Relaxed structures: BaGa on amorphous SiO2

The learned potential PET-MAD made the oxide and the electrode by melting and quenching. DFT then relaxed the atoms toward forces of 0.1 eV/Å.

A periodic stack of oxide and electrode (Ba15Ga14O68Si34), relaxed in r2SCAN:
131
Lattice="10.5 0 0 0 10.5 0 0 0 25.0125" pbc="T T T"
O 4.123 2.35 0.083
Si 2.353 7.929 0.066
O 1.902 6.377 0.269
O 6.559 8.301 0.29
O 8.478 3.906 0.361
Si 5.146 9.12 0.431
O 8.877 9.69 0.368
Si 2.937 3.087 0.855
O 6.624 2.07 1.077
Si 7.911 8.643 1.123
O 1.902 8.879 1.302
Si 7.975 2.866 1.511
O 8.793 7.321 1.557
O 2.084 2.015 1.713
O 9.162 1.793 1.863
O 3.584 4.165 1.877
O 4.823 9.341 2.008
O 7.372 9.191 2.56
O 0.128 10.086 2.705
Si 1.637 9.41 2.811
O 7.579 3.675 2.881
Si 9.832 0.958 3.089
Si 8.919 6.98 3.124
Si 5.876 9.363 3.231
Si 2.048 1.726 3.299
O 2.509 0.165 3.442
Si 3.654 4.222 3.487
O 9.879 5.742 3.698
O 0.501 1.875 3.817
O 7.464 6.731 3.823
O 2.05 8.145 3.756
O 6.006 0.31 3.932
O 2.889 5.563 3.946
O 5.188 4.22 3.961
O 2.969 2.829 4.062
O 9.714 8.044 4.136
O 8.703 0.762 4.221
Si 6.699 3.741 4.244
O 5.372 8.327 4.33
Si 2.51 6.929 4.729
Si 7.216 0.793 4.909
Si 10.16 6.726 5.039
O 6.771 2.36 5.06
O 7.301 4.708 5.398
Si 7.443 6.319 5.407
O 1.146 6.601 5.619
O 3.64 7.229 5.831
Si 5.06 8.197 5.996
O 8.934 6.53 6.095
O 7.265 0.186 6.348
O 6.31 7.004 6.319
Ba 9.664 2.3 6.644
Ba 4.53 1.063 6.949
Ba 2.396 6.226 8.34
Ba 7.677 9.531 8.657
Ga 1.797 2.492 8.757
Ba 7.081 5.265 8.859
Ga 4.156 3.36 9.43
Ga 10.435 4.223 9.393
Ga 0.527 8.833 9.361
Ga 0.079 0.755 9.456
Ga 6.215 2.001 9.649
Ga 8.691 2.408 9.857
Ga 9.963 6.7 9.983
Ba 3.065 0.242 11.004
Ga 2.175 3.937 10.984
Ga 6.228 8.327 11.661
Ga 8.156 6.707 11.832
Ba 5.003 5.13 12.313
Ba 9.249 10.031 12.345
Ba 1.732 7.141 12.616
Ba 9.812 3.835 12.775
Ba 5.823 1.318 13.103
Ga 2.686 2.85 13.229
Ga 4.65 8.606 13.5
Ga 1.074 1.251 14.331
Ba 7.275 7.253 15.086
Ba 2.863 9.523 16.214
Ba 3.037 3.164 16.396
Ba 9.187 1.079 16.489
O 3.214 0.99 17.945
O 7.874 1.047 18.99
Si 4.73 9.133 18.951
O 9.965 9.873 19.084
O 4.887 5.189 19.154
O 3.107 3.191 19.251
O 5.64 0.054 19.371
Si 2.918 1.541 19.394
O 5.718 2.765 19.408
O 5.684 7.783 19.468
O 1.389 1.16 19.837
Si 6.436 1.378 19.785
Si 4.509 3.77 19.858
Si 8.629 10.425 19.912
Si 5.331 6.403 20.17
Si 0.408 0.009 20.315
O 3.719 9.211 20.347
O 7.652 9.316 20.542
O 3.803 1.248 20.761
O 9.584 0.659 21.041
O 6.559 5.743 21.089
O 4.046 6.533 21.196
O 7.099 1.627 21.292
O 0.992 9.361 21.282
O 4.251 3.962 21.452
Si 4.021 10.295 21.497
Si 6.896 9.175 21.998
O 5.543 10.095 22.094
Si 3.918 5.33 22.28
O 6.367 7.764 22.517
Si 7.556 2.191 22.744
O 8.434 3.558 22.706
Si 6.537 6.175 22.677
O 2.91 10.304 22.722
Si 1.438 9.617 22.827
O 2.438 5.344 22.925
O 8.173 9.429 22.954
O 5.165 5.546 23.332
O 6.153 2.358 23.539
O 7.831 5.839 23.596
O 0.207 10.401 23.568
O 8.472 1.291 23.75
O 1.598 8.273 23.69
Si 8.824 4.585 23.919
O 10.379 5.1 23.904
Si 9.113 10.325 23.892
Si 1.481 5.187 24.23
O 5.383 0.094 24.816
O 3.944 8.219 24.847
Si 5.579 1.704 24.893
O 1.883 3.773 24.885

A periodic stack of oxide and electrode (Ba15Ga14O68Si34), relaxed in r2SCAN:
131
Lattice="10.5 0 0 0 10.5 0 0 0 26.0709" pbc="T T T"
O 4.235 0.559 0.428
O 1.799 6.3 0.629
O 3.182 4.008 0.988
O 5.785 8.991 1.142
Si 7.189 8.221 1.395
Si 4.787 10.149 1.638
O 10.477 8.013 1.718
Si 0.99 6.774 1.974
O 8.264 9.296 1.957
O 2.142 1.808 2.288
O 3.457 9.46 2.26
Si 3.052 3.18 2.399
O 7.01 6.957 2.38
O 10.457 0.132 2.495
O 0.219 5.423 2.468
Si 9.732 9.165 2.621
O 5.63 0.55 2.687
O 4.493 2.847 3.019
O 4.506 7.158 3.004
O 1.974 7.376 3.122
Si 0.81 1.356 3.154
O 0.019 2.799 3.32
Si 3.349 8.211 3.292
O 2.281 4.135 3.463
Si 0.659 4.294 3.557
Si 5.969 6.799 3.656
Si 5.364 1.71 3.787
O 9.586 8.648 4.154
O 6.736 2.362 4.359
O 5.836 5.431 4.415
O 1.241 0.76 4.601
O 6.314 8.078 4.635
O 3.452 8.88 4.771
O 4.439 0.995 4.949
O 0.381 4.911 5.002
O 8.274 4.587 5.296
Si 7.446 3.197 5.614
Si 3.967 10.114 5.696
Si 9.432 8.473 5.772
Si 9.626 5.2 5.99
Si 1.07 0.328 6.161
O 9.582 6.855 6.162
O 8.605 2.197 6.259
Si 6.406 8.193 6.297
Ba 4.611 5.104 6.449
O 7.979 8.975 6.368
O 0.116 9.487 6.357
O 5.273 9.619 6.569
O 2.638 10.45 6.637
O 6.308 3.319 6.745
O 0.544 1.614 6.986
O 9.94 4.251 7.288
Si 9.722 2.554 7.55
Ba 6.825 1.003 7.925
Ba 3.401 9.375 9.629
Ba 10.117 1.727 11.47
Ba 1.103 6.46 11.625
Ba 6.494 6.044 11.846
Ba 4.04 2.392 12.387
Ga 3.857 8.02 12.733
Ga 1.906 9.839 12.693
Ba 6.689 10.023 13.192
Ga 7.528 2.957 13.287
Ga 9.964 9.158 13.347
Ga 9.515 4.483 13.364
Ga 9.051 6.887 13.806
Ga 3.565 5.345 13.999
Ga 1.319 4.045 14.072
Ga 5.911 4.467 14.686
Ga 3.459 9.966 14.725
Ga 4.457 7.645 15.201
Ga 6.887 6.896 15.394
Ga 6.58 2.115 15.549
Ba 10.258 1.054 15.607
Ga 8.686 8.606 15.716
Ba 1.308 7.176 16.069
Ba 3.282 2.453 16.179
Ba 8.849 4.537 16.779
Ba 6.028 9.902 17.312
O 1.273 1.63 17.674
Ba 4.907 5.578 17.837
Si 1.218 5.082 19.043
Si 1.515 1.996 19.18
O 8.365 4.552 19.424
O 3.152 2.15 19.451
O 0.811 3.385 19.677
O 5.573 1.125 20.026
O 0.899 0.815 20.204
O 6.244 6.148 20.24
O 0.512 8.53 20.165
Si 4.425 2.331 20.395
Si 7.86 5.657 20.427
O 5.029 3.834 20.507
O 0.798 5.869 20.589
O 8.849 6.905 20.714
Si 10.463 7.173 20.96
Si 0.768 9.909 21.004
Ba 9.191 2.651 21.072
Si 5.735 5.033 21.382
Si 5.392 0.529 21.569
O 7.316 4.742 21.802
O 4.73 9.569 21.772
O 4.262 1.699 21.913
O 9.868 10.064 21.897
O 2.073 9.712 21.966
O 6.776 0.722 22.414
O 4.77 5.511 22.561
O 0.038 7.665 22.56
Si 3.423 9.27 22.742
Si 9.657 8.93 23.102
O 3.414 7.704 23.156
O 8.194 8.298 23.404
O 0.321 2.024 23.546
Si 4.39 6.55 23.768
Si 6.825 0.757 24.066
O 3.652 10.152 24.076
O 5.784 7.274 24.198
O 8.315 1.342 24.429
O 10.098 9.884 24.382
O 5.505 1.594 24.515
Si 9.919 1.002 24.567
Si 7.043 8.231 24.562
O 6.585 9.789 24.668
O 2.819 1.986 24.796
Si 1.298 2.516 24.857
O 3.635 5.695 24.936
Si 4.05 0.95 24.961
O 1.429 4.109 25.144
O 0.272 1.624 25.838
Si 2.531 5.044 25.968
O 7.653 7.742 25.97

A periodic stack of oxide and electrode (Ba15Ga14O68Si34), relaxed in r2SCAN:
131
Lattice="10.5 0 0 0 10.5 0 0 0 25.8206" pbc="T T T"
O 3.221 7.31 0.14
Si 6.337 8.755 0.067
O 3.584 2.769 0.327
Si 2.654 5.852 0.543
Si 1.256 10.071 0.702
O 0.286 2.594 0.794
O 1.103 6.047 1.002
Si -0.001 7.243 0.952
O 0.758 8.634 1.197
O 6.066 8.694 1.648
O 3.496 5.003 1.668
Si 3.552 3.361 1.858
O 1.39 0.542 1.979
O 9.323 7.143 2.048
Si 0.878 2.064 2.231
O 4.803 2.651 2.587
O 2.171 2.957 2.611
O 6.564 0.571 2.821
Si 6.419 9.445 3.052
O 10.239 2.096 3.38
Si 5.812 1.829 3.56
Si 8.986 7.596 3.574
O 7.851 8.796 3.57
O 5.078 9.25 3.993
O 6.787 2.962 4.189
O 8.338 6.321 4.327
O 10.454 7.834 4.31
O 5.087 1.128 4.845
O 9.982 4.247 4.815
O 2.695 0.277 4.902
Si 10.057 2.627 4.915
O 4.075 4.352 5.014
Si 4.245 10.223 5.037
O 1.83 5.853 5.286
Si 9.041 5.402 5.463
Si 0.771 7.098 5.562
O 0.857 2.105 5.709
O 8.663 2.205 5.715
Si 7.293 3.148 5.732
Si 3.315 5.548 5.894
Si 2.106 1.168 6.182
O 7.807 4.636 6.189
O 3.994 6.975 6.15
O 1.639 8.214 6.346
Si 4.334 3.406 6.362
O 10.013 6.37 6.354
O 4.171 9.472 6.489
O 3.384 2.143 6.611
O 5.91 3.045 6.658
Si 3.21 8.15 7.098
O 3.638 4.616 7.299
O 1.786 0.418 7.533
Ba 10.371 9.614 8.496
Ba 4.135 0.248 9.024
Ba 5.886 5.564 9.31
Ga 3.086 7.496 9.494
Ba 1.901 3.79 9.756
Ga 0.6 7.008 10.39
Ga 9.442 5.025 10.513
Ba 7.814 2.238 11.022
Ga 1.977 9.28 11.012
Ga 4.657 3.26 11.72
Ga 10.303 0.256 11.933
Ba 8.107 8.055 11.903
Ga 0.642 5.555 12.585
Ga 6.322 4.901 12.803
Ba 3.712 6.899 12.919
Ga 0.796 8.459 13.014
Ga 0.205 2.516 13.059
Ga 2.44 3.904 13.261
Ga 8.892 4.51 13.298
Ba 3.094 0.719 13.396
Ga 9.995 6.916 14.536
Ga 4.68 3.657 14.586
Ba 7.444 1.975 15.242
Ba 6.973 6.385 15.8
Ba 10.417 9.837 15.893
Ba 0.452 4.076 16.068
O 9.86 1.618 17.156
Ba 4.084 1.835 17.461
Si 6.954 0.588 18.37
Si 9.783 1.544 18.737
O 10.258 3.078 19.287
O 0.272 0.372 19.38
O 8.281 1.333 19.353
O 5.704 0.468 19.676
Ba 7.121 3.663 19.693
O 0.404 8.188 19.864
O 0.963 5.415 20.075
Si 0.193 4.021 20.512
Si 0.264 9.704 20.509
Si 0.96 6.923 20.745
O 2.459 7.367 21.247
Si 5.445 10.465 21.185
O 9.347 4.568 21.335
O 4.181 9.428 21.342
O 9.399 9.844 21.346
O 1.552 9.829 21.524
O 0.965 3.095 21.612
O 6.742 9.627 21.724
Si 2.788 8.843 21.911
O 10.464 6.832 22.044
O 5.123 1.249 22.144
O 6.556 3.533 22.227
Si 8.203 9.77 22.402
Si 9.705 5.525 22.629
Ba 5.456 5.845 22.603
Si 5.672 2.497 23.042
Si 0.775 3.192 23.226
O 8.182 0.579 23.343
O 8.447 8.508 23.371
O 0.285 4.719 23.532
O 8.397 5.959 23.504
O 2.91 8.528 23.51
O 4.508 3.508 23.669
O 10.179 2.259 23.924
O 2.124 2.714 23.942
O 6.203 1.83 24.438
Si 8.461 7.324 24.434
Si 3.29 3.471 24.729
Si 7.481 0.927 24.766
O 2.828 5.005 24.98
O 5.004 8.867 24.985
Si 3.413 8.639 25.051
O 9.807 7.257 25.303
Si 10.065 1.724 25.445
O 7.131 7.42 25.358
O 0.179 0.219 25.497
O 7.198 10.059 25.562
O 8.483 1.735 25.734
O 2.679 9.878 25.772

A periodic stack of oxide and electrode (Ba15Ga14O68Si34), relaxed in r2SCAN:
131
Lattice="10.5 0 0 0 10.5 0 0 0 25.008" pbc="T T T"
Si 7.515 4.186 0.07
O 6.18 5.101 0.136
O 0.199 3.049 0.538
O 8.816 4.965 0.641
Si 4.699 5.539 0.601
O 8.08 8.79 0.751
O 2.731 2.322 0.899
O 7.33 2.889 1.032
O 0.837 5.523 1.196
Si 10.182 4.389 1.278
O 4.688 6.956 1.405
Si 3.653 8.204 1.455
O 4.102 4.436 1.612
O 2.165 7.697 1.826
O 5.088 1.999 1.967
Si 3.75 2.906 1.99
Si 8.999 8.82 2.084
O 9.898 10.165 2.125
Si 0.922 6.77 2.231
O 10.012 7.566 2.184
Si 6.584 2.438 2.387
O 4.095 9.276 2.575
O 9.929 4.146 2.877
O 7.402 1.25 3.136
O 0.868 1.611 3.161
O 7.991 8.904 3.352
Si 0.105 0.22 3.456
O 3.117 2.882 3.478
O 6.443 3.655 3.488
O 1.072 6.06 3.711
O 7.42 6.367 3.736
O 1.107 9.642 4.086
Si 0.164 4.772 4.183
Si 4.439 9.413 4.157
Si 1.834 2.304 4.276
Si 7.168 7.904 4.291
O 4.844 0.439 4.5
O 5.652 8.369 4.479
O 9.5 0.482 4.619
Si 8.062 1.143 4.635
O 1.069 3.627 4.899
Si 6.772 3.492 5.068
O 8.176 2.678 5.176
O 9.551 5.354 5.221
Si 8.061 5.961 5.208
O 3.245 9.04 5.183
O 2.165 1.179 5.407
Si 1.812 9.906 5.601
O 7.081 0.4 5.7
O 5.627 2.627 5.819
O 7.886 7.507 5.754
Si 5.531 0.969 5.889
O 7.016 4.887 5.867
Ba 2.84 6.871 7.086
O 4.865 0.554 7.25
Ba 2.585 1.292 8.282
Ba 6.226 4 8.903
Ba 5.944 9.699 9.162
Ba 10.275 8.951 9.261
Ga 4.594 6.737 9.774
Ga 3.102 4.233 9.92
Ga 2.89 8.753 9.869
Ga 1.674 6.357 10.062
Ba 10.257 3.565 11.248
Ga 7.648 1.255 11.335
Ga 4.794 5.228 11.738
Ba 7.427 7.229 11.921
Ga 0.293 7.196 11.958
Ga 7.058 3.892 12.087
Ba 4.075 1.983 12.402
Ga 2.378 5.025 12.509
Ba 3.394 8.282 13.268
Ga 6.574 10.419 13.422
Ba 9.956 10.085 13.531
Ga 7.747 2.235 13.953
Ga 8.576 4.746 14.101
Ga 0.462 5.879 14.149
Ga 6.491 8.49 14.907
Ba 5.358 5.019 15.051
Ba 0.657 3.221 16.03
Ba 6.563 0.838 16.745
Ba 8.564 6.741 16.8
O 6.444 5.213 17.334
O 2.258 2.998 18.194
Si 3.886 2.334 18.515
O 7.573 3.279 18.683
Si 6.316 4.409 18.687
O 10.325 3.004 18.905
O 4.898 3.636 18.946
Si 1.446 2.378 19.53
Si 8.847 2.807 19.57
O 0.824 0.78 19.67
O 8.756 6.972 19.682
O 8.695 1.19 19.822
O 3.094 1.722 19.915
O 6.57 5.45 19.946
Si 10.262 7.816 19.906
Ba 3.004 9.705 20.121
O 9.637 9.315 20.436
Si 9.941 0.376 20.468
Si 7.543 6.508 20.661
O 1.26 3.142 20.967
O 8.656 3.488 21.021
O 6.701 7.856 21.126
O 0.208 7.207 21.432
O 10.209 0.883 22.009
O 2.346 5.256 22.015
O 8.115 5.846 22.028
Si 1.306 4.03 22.269
Si 8.748 4.386 22.338
O 4.939 9.548 22.422
Si 6.357 8.63 22.482
O 3.33 7.611 22.572
O 10.316 4.502 22.727
Si 0.323 7.748 22.929
O 0.975 9.268 22.888
O 7.51 9.509 23.142
Si 2.676 6.256 23.218
Si 0.273 0.17 23.342
Si 4.298 8.476 23.539
O 1.964 3.367 23.595
O 7.876 3.752 23.561
O 5.728 7.678 23.674
O 9.422 7.834 23.73
O 1.288 6.809 23.835
O 1.334 0.995 24.2
O 3.69 5.702 24.341
Si 8.6 9.113 24.266
O 9.556 10.394 24.355
Si 1.54 2.454 24.845
O 3.666 8.889 24.961

A periodic stack of oxide and electrode (Ba15Ga14O68Si34), relaxed in r2SCAN:
131
Lattice="10.5 0 0 0 10.5 0 0 0 25.4689" pbc="T T T"
Ba 4.706 1.349 0.1
O 5.4 4.204 0.313
Si 0.482 5.928 0.32
O 1.03 1.653 0.423
O 4.09 8.119 0.448
O 7.192 9.493 0.494
Si 0.114 3.014 0.617
O 0.79 4.445 0.916
O 0.479 9.565 0.903
O 10.448 6.99 1.431
O 6.496 1.179 1.638
Si 5.261 5.055 1.72
O 3.798 5.759 1.663
O 9.58 2.763 1.827
Si 3.607 7.376 1.808
O 6.485 6.149 1.942
Si 7.257 10.339 1.906
Si 0.616 8.366 1.996
O 2.142 7.916 2.205
O 8.819 0.061 2.361
O 4.109 10.337 2.868
O 8.456 4.824 3.041
O 4.561 7.764 3.016
Si 4.353 1.53 3.141
O 5.701 4.258 3.093
O 6.606 9.381 3.087
Si 9.205 3.431 3.248
Si 6.944 5.38 3.356
O 10.447 8.907 3.402
Si 5.039 9.203 3.556
Si 9.709 10.347 3.682
O 8.191 2.438 4.049
O 0.325 0.959 4.108
O 3.077 1.936 4.159
O 0.058 3.547 4.176
O 5.529 1.21 4.441
O 6.887 6.001 4.806
O 8.623 -0.001 4.963
Si 0.393 2.269 5.128
O 4.944 8.993 5.155
Si 8.331 1.578 5.407
Si 3.032 1.671 5.737
Ba 7.551 8.172 5.947
Si 5.598 1.304 6.04
O 1.639 2.39 6.146
O 3.058 0.115 6.152
O 9.65 2.088 6.181
O 7.087 1.899 6.398
O 4.379 2.343 6.464
Si 4.169 9.396 6.635
Ba 6.049 4.637 7.01
O 5.52 10.496 6.993
Ga 9.393 7.73 8.654
Ga 6.944 6.953 9.112
Ba 3.496 7.22 9.237
Ba 6.724 0.052 9.645
Ba 0.833 10.335 9.612
Ba 9.386 4.343 10.415
Ga 6.05 4.831 10.376
Ga 0.335 7.22 10.726
Ga 8.312 7.634 11.178
Ga 3.764 9.891 11.36
Ba 3.66 2.792 11.532
Ga 1.654 5.554 12.131
Ga 9.714 1.117 12.3
Ga 2.209 8.162 12.262
Ga 7.887 9.883 12.66
Ba 5.48 7.114 12.834
Ga 1.399 0.034 12.923
Ga 5.523 0.225 12.911
Ba 7.186 2.929 13.569
Ba 10.04 7.676 13.983
Ba 0.888 3.047 14.538
Ga 9.324 0.367 14.937
Ga 6.757 9.891 15.126
Ba 3.43 9.935 15.3
Ba 7.806 7.659 17.388
Ba 8.062 1.472 17.83
O 8.456 4.335 18.294
O 0.731 3.378 18.412
O 0.213 6.04 18.529
Si 10.11 4.509 18.757
O 1.535 0.732 19.428
O 1.468 8.36 19.501
O 9.701 1.861 19.737
Si 0.736 2.192 19.656
Si 0.953 6.821 19.806
Si 8 4.639 19.897
O 7.778 6.266 19.968
Si 8.604 9.682 20.162
Si 1.167 9.843 20.245
O 2.128 5.753 20.279
O 9.57 4.466 20.361
O 6.728 3.903 20.576
O 7.544 0.365 20.762
O 1.625 3.088 20.788
O 10.155 9.866 20.785
O 10.264 7.007 20.889
O 4.082 3.951 21.203
Si 2.476 4.414 21.2
Si 8.67 7.009 21.155
O 8.091 8.486 21.257
O 2.142 9.896 21.559
Si 5.578 3.515 21.706
O 5.834 1.919 22.028
Si 7.206 0.999 22.181
O 8.372 6.128 22.473
O 8.45 1.936 22.685
O 2.123 5.003 22.708
O 1.599 7.744 22.957
Si 2.042 9.318 23.046
O 5.827 4.24 23.141
O 7.029 10.445 23.443
Si 2.321 6.387 23.527
O 3.906 6.734 23.602
O 3.532 9.375 23.742
Si 8.519 6.464 24.038
O 5.921 8.245 24.031
O 1.087 10.26 23.962
O 8.45 8.08 24.216
Si 8.71 2.119 24.262
Si 4.375 8.096 24.334
Si 7.221 9.124 24.406
Si 6.532 4.228 24.599
O 9.93 5.945 24.582
O 9.855 3.184 24.652
O 7.305 2.793 24.804
O 7.402 5.559 24.782
O 9.29 0.714 24.924
O 1.881 6.322 25.087
Si 0.331 0.266 25.303

A periodic stack of oxide and electrode (Ba15Ga14O68Si34), relaxed in r2SCAN:
131
Lattice="10.5 0 0 0 10.5 0 0 0 23.806" pbc="T T T"
O 5.991 3.641 0.009
O 8.944 2.852 0.587
Si 3.709 6.155 0.58
O 5.315 9.678 0.603
Si 6.495 5.039 0.664
O 7.899 9.986 0.71
O 2.903 4.753 0.761
Si 4.072 0.211 0.931
O 5.217 5.923 1.066
O 0.936 2.93 1.234
Si 0.062 7.126 1.192
O 0.595 5.613 1.43
O 8.97 7.135 1.446
O 3.071 7.343 1.445
O 2.731 9.911 1.356
Si 1.606 4.368 1.651
Si 9.973 2.396 1.75
O 7.49 5.017 1.94
O 9.82 0.772 2.034
O 4.397 1.264 2.123
Si 8.3 0.105 2.159
O 0.752 8.229 2.174
Si 2.327 8.578 2.157
O 7.465 1.449 2.521
Si 8.253 6.276 2.649
O 9.63 3.262 3.07
O 2.022 4.141 3.203
O 7.142 7.134 3.422
O 7.952 9.582 3.385
Si 4.694 1.851 3.611
O 5.802 3.105 3.589
O 9.413 5.923 3.685
O 2.809 8.769 3.695
O 3.626 6.258 3.872
Si 6.99 1.998 3.968
Si 6.953 8.517 4.243
O 5.298 8.6 4.151
O 3.313 2.136 4.393
Si 3.936 7.803 4.364
O 5.799 0.935 4.476
Si 2.176 3.283 4.57
Si 9.716 3.14 4.68
O 0.75 2.562 4.923
O 8.284 2.263 4.964
O 1.065 6.261 5.027
Si 2.624 5.983 5.181
Si 9.882 6.138 5.298
O 9.608 4.428 5.648
O 2.737 4.406 5.662
O 7.314 8.6 5.779
O 3.377 7.36 5.904
Ba 9.56 9.53 6.411
Ba 3.132 9.662 7.601
Ba 8.538 3.401 8.155
Ba 6.314 7.747 8.218
Ga 0.636 0.945 8.648
Ba 2.462 4.117 9.21
Ga 8.713 0.261 9.713
Ga 3.421 7.364 10.126
Ga 7.777 5.805 10.443
Ba 0.053 8.089 10.473
Ga 10.257 2.119 10.789
Ga 10.016 4.707 10.817
Ga 5.197 5.66 10.883
Ba 2.701 0.616 11.582
Ga 1.789 5.822 11.895
Ba 7.061 8.776 12.024
Ba 6.965 2.715 12.121
Ga 3.779 4.092 12.51
Ga 9.714 0.422 12.585
Ga 8.758 5.679 12.947
Ga 6.171 5.79 13.281
Ba 3.558 7.664 13.716
Ba 0.695 3.474 13.898
Ga 0.168 7.016 14.029
Ga 4.701 4.448 14.905
Ba 9.082 9.86 15.731
Ba 7.746 5.765 16.029
Ba 5.022 1.246 16.174
O 7.26 0.789 17.303
Ba 3.67 6.143 17.484
O 9.42 1.79 18.285
Si 7.08 8.363 18.34
Si 7.814 1.461 18.617
O 1.742 1.826 18.588
O 6.446 6.756 18.603
O 4.435 2.36 18.871
O 7.015 2.867 18.983
Si 0.215 1.9 19.225
O 1.403 5.642 19.201
O 5.953 9.311 19.318
Si 3.012 2.051 19.607
O 5.277 4.77 19.629
Si 5.612 3.173 19.711
O 8.141 8.532 19.733
O 7.712 0.645 20.047
O 0.105 3.364 19.974
Si 6.257 6.029 20.035
O 0.19 0.658 20.242
Si 1.337 4.35 20.292
O 3.119 7.191 20.349
O 2.659 3.434 20.396
Si 7.148 9.648 20.407
Si 1.6 6.673 20.513
O 3.261 0.841 20.628
O 7.589 5.384 20.683
O 0.667 7.916 20.871
O 5.571 7.045 21.098
O 5.45 2.749 21.274
O 1.364 5.405 21.543
Si 4.123 7.558 21.592
Si 0.154 0.42 21.829
O 3.918 9.131 21.905
Si 3.14 0.053 22.031
O 7.845 2.777 22.025
O 8.932 7.153 21.964
O 6.831 9.523 22.026
Si 8.345 5.685 22.095
Si 10.167 8.126 22.153
O 9.676 9.676 22.173
O 1.574 10.364 22.337
O 9.503 4.58 22.445
O 10.301 1.868 22.463
Si 6.354 2.617 22.616
Si 9.216 3.019 22.815
O 3.687 6.651 22.844
O 3.706 0.895 23.297
O 6.315 1.197 23.313
O 7.255 5.771 23.256
O 0.422 7.663 23.505
Si 6.622 10.145 23.518

A periodic stack of oxide and electrode (Ba15Ga14O68Si34), relaxed in r2SCAN:
131
Lattice="10.5 0 0 0 10.5 0 0 0 25.6486" pbc="T T T"
O 5.251 5.151 0.375
Si 3.405 8.268 0.442
Si 4.995 3.587 0.705
O 9.181 3.674 0.662
O 6.488 2.932 0.797
Si 0.103 4.465 0.866
Si 5.865 6.523 0.984
O 1.381 3.506 1.147
O 7.296 9.64 1.09
O 4.637 7.542 1.207
Si 7.967 2.964 1.492
O 2.712 9.226 1.54
O 8.427 1.446 1.761
O 2.378 1.269 1.985
O 4.005 3.427 1.993
Si 2.466 2.869 2.168
O 10.381 5.393 2.177
O 6.706 6.163 2.332
Si 7.97 10.486 2.281
Si 2.484 10.322 2.694
O 9.228 9.672 2.841
O 7.75 3.761 2.895
O 6.882 0.186 3.463
Si 7.301 5.194 3.48
Si 10.238 6.006 3.647
O 0.082 7.565 3.599
O 1.188 9.948 3.575
O 2.053 3.256 3.674
O 3.707 10.415 3.765
Si 10.331 9.136 3.888
O 8.662 5.835 4.163
O 4.535 7.18 4.248
O 6.11 4.985 4.582
O 0.767 5.309 4.695
Si 1.956 4.217 4.96
Si 6.745 10.451 5.047
Si 4.774 5.774 5.092
O 3.432 4.904 5.196
O 6.441 8.844 5.307
Si 3.866 0.134 5.359
O 9.823 9.245 5.415
O 5.389 0.73 5.583
Si 5.031 8.066 5.557
O 7.99 0.507 5.893
O 2.748 1.003 6.066
O 0.069 1.143 6.096
O 3.922 9.137 6.063
O 1.566 3.338 6.236
O 5.226 6.674 6.448
Si 9.498 10.444 6.59
Si 1.427 1.78 6.735
Ba 8.482 6.781 7.12
Ba 6.604 1.228 8.264
O 1.515 1.64 8.303
Ga 9.009 9.629 8.824
Ba 2.498 9.96 9.233
Ga 10.488 7.73 9.602
Ga 9.285 5.597 10.228
Ba 10.426 2.202 10.307
Ba 6.568 8.009 10.621
Ba 2.223 5.475 10.685
Ba 6.177 3.857 11.066
Ga 5.079 0.378 11.232
Ga 7.592 0.864 11.43
Ga 3.002 1.758 12.057
Ga 10.151 4.957 12.636
Ba 9.763 8.454 12.704
Ga 4.684 6.114 12.894
Ga 6.67 10.149 13.536
Ga 7.953 5.598 13.612
Ga 5.171 1.762 13.67
Ga 6.445 7.568 13.93
Ba 3.502 9.268 13.984
Ba 8.66 2.212 14.283
Ga 5.888 4.287 14.265
Ba 2.452 4.073 14.563
Ga 4.724 6.383 15.626
Ba 7.403 8.637 16.832
Ba 6.852 4.513 17.462
O 8.436 6.418 17.967
Si 10.367 9.216 18.33
Ba 2.869 7.371 18.522
O 0.199 7.579 18.795
O 0.627 2.287 18.917
O 1.335 10.114 18.94
O 10.453 4.928 19.016
Si 9.604 6.371 19.049
O 9.3 9.522 19.629
Si 1.23 1.009 19.759
Si 0.016 3.53 19.804
Ba 5.088 0.506 20.191
O 8.999 3.074 20.17
O 2.612 1.694 20.445
O 8.938 6.402 20.546
O 2.148 6.593 20.718
O 6.49 2.761 20.82
O 0.254 0.702 21.04
Si 9.463 10.207 21.066
O 8.142 0.683 21.244
Si 8.062 2.284 21.194
O 0.883 3.522 21.197
O 3.365 4.306 21.248
Si 5.02 7.888 21.174
O 6.703 7.746 21.255
Si 2.409 3.029 21.468
Si 7.764 6.596 21.631
O 6.88 5.243 21.829
Si 3.006 5.865 21.805
O 4.443 6.604 22.07
Si 6.561 3.741 22.206
O 4.785 9.213 22.263
O 9.576 9.231 22.322
O 7.963 2.992 22.671
O 2.801 2.455 22.942
O 8.512 6.923 23.031
O 5.295 3.458 23.119
O 2.304 5.672 23.299
Si 9.524 8.101 23.477
O 4.8 0.882 23.585
Si 4.227 2.383 23.714
O 0.502 7.552 23.761
Si 4.975 9.771 23.766
O 6.479 9.482 24.265
Si 1.432 6.415 24.437
O 8.927 8.753 24.842
O 3.928 9.173 24.843
O 4.103 2.816 25.248
O 0.467 5.359 25.224
Si 7.406 8.776 25.381
O 2.379 7.151 25.54
O 6.905 7.252 25.636
